Relaxed structures: Pm-3m TbZn(110) on P63/mmc PtSn(10-11)

8 cells of TbZn(110) on 5 of PtSn(10-11), with [001] along [2-1-1-3]; the film is strained by −0.9% and −4.4% in the plane and +2.0% along its normal. The learned potential PET-MAD placed the film on the substrate, for up to three pairs of terminations. DFT then relaxed up to 6 Å on each side of the interface, with the rest of the substrate held and the rest of the film rigid, and the same atoms of each slab alone.

The interface (40 Pt, 40 Sn, 40 Tb and 40 Zn atoms), relaxed in r2SCAN+rVV10:
160
Lattice="2.064 6.5315 0 -18.5763 6.5315 0 0 0 35.84" pbc="T T F"
Sn -2.06 1.332 6.645
Sn -16.508 7.864 6.645
Sn -12.38 7.864 6.645
Sn -8.252 7.864 6.645
Sn -4.124 7.864 6.645
Pt -8.251 3.107 6.961
Pt -4.123 3.107 6.961
Pt 0.005 3.107 6.961
Pt -14.443 9.639 6.961
Pt -10.315 9.639 6.961
Sn -10.316 4.75 7.086
Sn -6.188 4.75 7.086
Sn -2.06 4.75 7.086
Sn -16.508 11.282 7.086
Sn -12.38 11.282 7.086
Pt -0.002 0.631 8.282
Pt -14.45 7.163 8.282
Pt -10.322 7.163 8.282
Pt -6.194 7.163 8.282
Pt -2.066 7.163 8.282
Sn -8.254 3.113 9.601
Sn -4.126 3.113 9.601
Sn 0.002 3.113 9.601
Sn -14.446 9.645 9.601
Sn -10.318 9.645 9.601
Pt -10.319 4.928 9.866
Pt -6.191 4.928 9.866
Pt -2.063 4.928 9.866
Pt -16.511 11.46 9.866
Pt -12.383 11.46 9.866
Sn -16.511 6.724 10.07
Sn -12.383 6.724 10.07
Sn -8.254 6.724 10.07
Sn -4.126 6.725 10.07
Sn 0.002 6.724 10.07
Pt -6.192 2.618 11.332
Pt -2.064 2.618 11.332
Pt -16.512 9.149 11.332
Pt -12.384 9.149 11.332
Pt -8.256 9.149 11.332
Sn -10.364 5.042 12.629
Sn -6.178 5.067 12.607
Sn -2.037 5.093 12.564
Sn -16.499 11.601 12.584
Pt -4.116 6.847 12.744
Sn -12.405 11.564 12.652
Pt -12.391 6.829 12.791
Pt -16.515 6.862 12.798
Pt 0.039 6.904 12.808
Pt -8.288 6.876 12.86
Sn -6.203 8.64 13.005
Sn 0.017 2.125 13.08
Sn -4.103 2.152 13.133
Sn -14.452 8.671 13.061
Sn -10.33 8.654 13.175
Pt 0.004 4.518 14.226
Pt -8.286 4.544 14.281
Pt -4.04 4.579 14.339
Pt -12.421 4.5 14.44
Pt -14.514 11.111 14.376
Sn -12.31 7.045 15.443
Sn -4.007 7.178 15.355
Sn 0.079 6.999 15.527
Sn -16.572 7.062 15.47
Sn -8.251 7.001 15.622
Pt -14.532 8.81 15.773
Pt -6.198 8.756 15.77
Sn -1.855 3.711 15.926
Sn -6.205 3.972 15.888
Pt -4.098 2.326 16.059
Sn -10.259 4.002 16.116
Sn -12.511 10.431 16.131
Sn -16.813 10.465 16.111
Pt -10.318 8.748 16.306
Pt 0.053 1.852 16.747
Pt -2.126 6.149 16.869
Pt -5.906 6.338 17.016
Pt -14.361 6.385 17.056
Pt -9.893 6.205 17.669
Pt 0.532 6.125 18.104
Zn -4.894 3.962 18.29
Tb -15.189 12.105 18.252
Tb -15.742 8.517 18.371
Tb -10.501 10.947 18.367
Tb -12.078 7.727 18.491
Tb -5.663 8.812 18.567
Tb -3.552 1.342 18.868
Zn -4.077 6.287 18.887
Zn -9.064 8.404 18.854
Tb -1.853 4.299 19.008
Tb -7.436 5.795 19.092
Zn -0.239 1.578 19.198
Zn 0.958 3.934 19.15
Zn -9.883 4.237 19.224
Zn -13.381 10.061 19.385
Zn -14.608 6.063 19.529
Zn -16.814 7.342 20.98
Zn -11.268 9.249 21.025
Zn -15.894 10.088 21.037
Tb 0.956 6.171 21.177
Tb -4.726 4.563 21.339
Zn -12.512 5.263 21.276
Tb -9.857 6.437 21.301
Zn -7.733 4.067 21.461
Tb -3.95 7.972 21.492
Zn -1.972 5.747 21.601
Zn -6.704 6.972 21.611
Tb -13.893 7.904 21.625
Tb -8.373 9.431 21.56
Zn -2.959 2.094 21.66
Tb -0.162 2.987 21.705
Tb -13.366 11.316 21.797
Zn -0.707 1.443 24.104
Zn -5.351 3.076 24.104
Tb -2.513 3.892 24.104
Zn -9.995 4.709 24.104
Zn 0.325 4.709 24.104
Tb -7.157 5.525 24.104
Zn -14.639 6.341 24.104
Zn -4.319 6.341 24.104
Tb -11.801 7.158 24.104
Tb -1.481 7.158 24.104
Zn -8.963 7.974 24.104
Tb -16.445 8.791 24.104
Tb -6.125 8.791 24.104
Zn -13.607 9.607 24.104
Tb -10.769 10.424 24.104
Tb -15.413 12.056 24.104
Tb -0.188 3.073 26.627
Tb -4.832 4.705 26.627
Tb -9.476 6.338 26.627
Tb 0.844 6.338 26.627
Tb -14.12 7.971 26.627
Tb -3.8 7.971 26.627
Tb -8.444 9.604 26.627
Tb -13.088 11.237 26.627
Zn -3.023 2.258 26.74
Zn -7.667 3.891 26.74
Zn -12.311 5.524 26.74
Zn -1.991 5.524 26.74
Zn -16.955 7.157 26.74
Zn -6.635 7.157 26.74
Zn -11.279 8.79 26.74
Zn -15.923 10.422 26.74
Zn -0.702 1.439 29.108
Zn -5.346 3.072 29.108
Zn -9.99 4.705 29.108
Zn 0.33 4.705 29.108
Zn -14.634 6.338 29.108
Zn -4.314 6.338 29.108
Zn -8.958 7.971 29.108
Zn -13.602 9.603 29.108
Tb -2.508 3.889 29.243
Tb -7.152 5.521 29.243
Tb -11.796 7.154 29.243
Tb -1.476 7.154 29.243
Tb -16.44 8.787 29.243
Tb -6.12 8.787 29.243
Tb -10.764 10.42 29.243
Tb -15.408 12.053 29.243

The strained slab of Pm-3m TbZn(110) alone (40 Tb and 40 Zn atoms), relaxed in r2SCAN+rVV10:
80
Lattice="2.064 6.5315 0 -18.5763 6.5315 0 0 0 24" pbc="T T F"
Tb -2.646 3.945 6.874
Tb -6.97 5.454 6.867
Tb -1.293 7.086 6.867
Tb -11.937 7.213 6.87
Tb -16.256 8.719 6.865
Tb -6.26 8.845 6.872
Tb -10.582 10.353 6.866
Tb -15.547 12.109 6.869
Zn -0.601 1.728 6.989
Zn -5.402 2.772 6.988
Zn 0.275 4.406 6.99
Zn -9.891 4.995 6.989
Zn -14.69 6.037 6.989
Zn -4.214 6.627 6.988
Zn -9.015 7.67 6.989
Zn -13.502 9.893 6.989
Zn -3.009 2.244 9.339
Zn -12.297 5.511 9.337
Zn -6.622 7.143 9.338
Zn -15.909 10.41 9.336
Zn -7.65 3.891 9.368
Zn -1.973 5.525 9.369
Zn -16.937 7.156 9.366
Zn -11.262 8.789 9.367
Tb -0.173 3.07 9.517
Tb -4.809 4.699 9.46
Tb -9.462 6.335 9.517
Tb 0.868 6.332 9.458
Tb -14.097 7.965 9.461
Tb -3.786 7.968 9.516
Tb -8.422 9.598 9.459
Tb -13.073 11.234 9.518
Zn -0.687 1.436 11.998
Zn -5.331 3.069 11.998
Tb -2.493 3.885 11.998
Zn -9.975 4.702 11.998
Zn 0.345 4.701 11.998
Tb -7.137 5.518 11.998
Zn -14.619 6.334 11.998
Zn -4.299 6.334 11.998
Tb -11.781 7.151 11.998
Tb -1.461 7.151 11.998
Zn -8.943 7.967 11.998
Tb -16.425 8.784 11.998
Tb -6.105 8.784 11.998
Zn -13.587 9.6 11.998
Tb -10.749 10.417 11.998
Tb -15.393 12.049 11.998
Tb -0.168 3.066 14.521
Tb -4.812 4.698 14.521
Tb -9.456 6.331 14.521
Tb 0.864 6.331 14.521
Tb -14.1 7.964 14.521
Tb -3.78 7.964 14.521
Tb -8.424 9.597 14.521
Tb -13.068 11.23 14.521
Zn -3.003 2.251 14.635
Zn -7.647 3.884 14.635
Zn -12.291 5.517 14.635
Zn -1.971 5.517 14.635
Zn -16.935 7.15 14.635
Zn -6.615 7.15 14.635
Zn -11.259 8.783 14.635
Zn -15.903 10.415 14.635
Zn -0.682 1.432 17.002
Zn -5.326 3.065 17.002
Zn -9.97 4.698 17.002
Zn 0.35 4.698 17.002
Zn -14.614 6.33 17.002
Zn -4.294 6.33 17.002
Zn -8.938 7.963 17.002
Zn -13.582 9.596 17.002
Tb -2.488 3.881 17.137
Tb -7.132 5.514 17.137
Tb -11.776 7.147 17.137
Tb -1.456 7.147 17.137
Tb -16.42 8.78 17.137
Tb -6.1 8.78 17.137
Tb -10.744 10.413 17.137
Tb -15.388 12.046 17.137

The interface (40 Pt, 40 Sn, 40 Tb and 40 Zn atoms), relaxed in r2SCAN+rVV10:
160
Lattice="2.064 6.5315 0 -18.5763 6.5315 0 0 0 36" pbc="T T F"
Pt -12.382 5.433 6.555
Pt -8.254 5.433 6.555
Pt -4.126 5.433 6.555
Pt 0.002 5.433 6.555
Pt -14.446 11.964 6.555
Sn -2.059 1.312 7.409
Sn -16.507 7.844 7.409
Sn -12.379 7.844 7.409
Sn -8.251 7.844 7.409
Sn -4.123 7.844 7.409
Pt -8.251 3.011 7.805
Pt -4.123 3.011 7.805
Pt 0.005 3.011 7.805
Pt -14.444 9.542 7.805
Pt -10.316 9.542 7.805
Sn -10.316 4.789 8.007
Sn -6.188 4.789 8.007
Sn -2.06 4.789 8.007
Sn -16.508 11.32 8.007
Sn -12.38 11.32 8.007
Pt 0 0.706 9.258
Pt -14.449 7.238 9.258
Pt -10.32 7.238 9.258
Pt -6.192 7.238 9.258
Pt -2.064 7.238 9.258
Sn -8.253 3.142 10.496
Sn -4.125 3.142 10.496
Sn 0.003 3.142 10.496
Sn -14.445 9.673 10.496
Sn -10.317 9.673 10.496
Pt -10.318 4.931 10.743
Pt -6.19 4.931 10.743
Pt -2.062 4.931 10.743
Pt -16.51 11.463 10.743
Pt -12.382 11.463 10.743
Sn -16.51 6.721 10.967
Sn -12.382 6.721 10.967
Sn -8.254 6.721 10.967
Sn -4.126 6.721 10.967
Sn 0.002 6.721 10.967
Pt -6.193 2.623 12.189
Pt -2.047 2.619 12.191
Pt -16.512 9.172 12.21
Pt -12.375 9.159 12.202
Pt -8.248 9.164 12.214
Sn -2.109 5.094 13.442
Sn -16.499 11.636 13.445
Sn -14.404 5.076 13.459
Sn -10.346 5.087 13.477
Sn -6.194 5.08 13.465
Pt -16.466 6.902 13.654
Pt -8.298 6.893 13.686
Pt -4.157 6.903 13.718
Pt -0.009 6.909 13.724
Pt -12.393 6.931 13.751
Sn -4.129 2.138 13.949
Sn 0.008 2.095 14.031
Sn -6.199 8.675 14.003
Sn -14.438 8.692 14.051
Sn -10.328 8.698 14.056
Pt -0.045 4.57 15.07
Pt -4.123 4.544 15.194
Pt -12.36 4.602 15.233
Pt -8.247 4.583 15.179
Pt -14.425 11.125 15.153
Sn -16.369 7.098 16.315
Sn -4.254 6.962 16.428
Sn -8.282 7.057 16.381
Sn -12.422 7.034 16.496
Sn -0.002 6.923 16.582
Pt -4.24 2.107 16.728
Sn -2.001 3.811 16.732
Sn -16.6 10.82 16.744
Pt 0.114 2.143 16.828
Sn -12.405 10.627 16.81
Sn -10.319 4.096 16.87
Sn -6.16 4.124 16.886
Pt -10.342 8.769 16.909
Pt -6.205 8.761 16.866
Pt -14.481 8.91 16.992
Zn -9.811 6.582 18.674
Zn -14.72 6.984 18.72
Zn -4.019 8.422 18.826
Tb -2.741 5.652 19.019
Tb -17.901 6.805 18.976
Tb -6.591 6.916 19.044
Tb -12.463 4.979 19.059
Tb -3.058 1.957 19.233
Zn -0.468 3.198 19.162
Tb -8.292 3.953 19.215
Tb -12.117 8.463 19.228
Zn -8.946 8.991 19.196
Zn 0.192 5.656 19.321
Zn -13.503 11.092 19.251
Tb -16.115 9.688 19.405
Zn -5.308 4.265 19.524
Zn -2.884 3.799 21.633
Tb -14.962 6.011 21.599
Tb -9.291 7.505 21.627
Zn -1.885 6.595 21.715
Zn -6.504 8.575 21.733
Zn -11.181 9.987 21.69
Zn -15.8 11.851 21.717
Tb -1.211 1.13 21.815
Tb -5.643 2.577 21.75
Tb -10.473 4.342 21.799
Tb 0.005 4.282 21.785
Zn -7.509 5.03 21.796
Tb -4.812 6.059 21.798
Zn -12.184 6.829 21.802
Zn -16.913 8.196 21.796
Tb -14.067 9.29 21.909
Tb -3.432 1.888 24.327
Zn -0.594 2.704 24.327
Tb -8.076 3.521 24.327
Zn -5.238 4.337 24.327
Tb -12.72 5.154 24.327
Tb -2.4 5.154 24.327
Zn -9.882 5.97 24.327
Zn 0.438 5.97 24.327
Tb -17.364 6.787 24.327
Tb -7.044 6.787 24.327
Zn -14.526 7.603 24.327
Zn -4.206 7.603 24.327
Tb -11.688 8.419 24.327
Zn -8.85 9.236 24.327
Tb -16.332 10.052 24.327
Zn -13.494 10.869 24.327
Tb -1.107 1.068 26.85
Tb -5.751 2.701 26.85
Tb -10.395 4.334 26.85
Tb -0.075 4.334 26.85
Tb -15.039 5.967 26.85
Tb -4.719 5.967 26.85
Tb -9.363 7.6 26.85
Tb -14.007 9.233 26.85
Zn -2.91 3.52 26.964
Zn -7.554 5.152 26.964
Zn -12.198 6.785 26.964
Zn -1.878 6.785 26.964
Zn -16.842 8.418 26.964
Zn -6.522 8.418 26.964
Zn -11.166 10.051 26.964
Zn -15.81 11.684 26.964
Zn -0.589 2.7 29.331
Zn -5.233 4.333 29.331
Zn -9.877 5.966 29.331
Zn 0.443 5.966 29.331
Zn -14.521 7.599 29.331
Zn -4.201 7.599 29.331
Zn -8.845 9.232 29.331
Zn -13.489 10.865 29.331
Tb -3.427 1.884 29.466
Tb -8.071 3.517 29.466
Tb -12.715 5.15 29.466
Tb -2.395 5.15 29.466
Tb -17.359 6.783 29.466
Tb -7.039 6.783 29.466
Tb -11.683 8.416 29.466
Tb -16.327 10.049 29.466
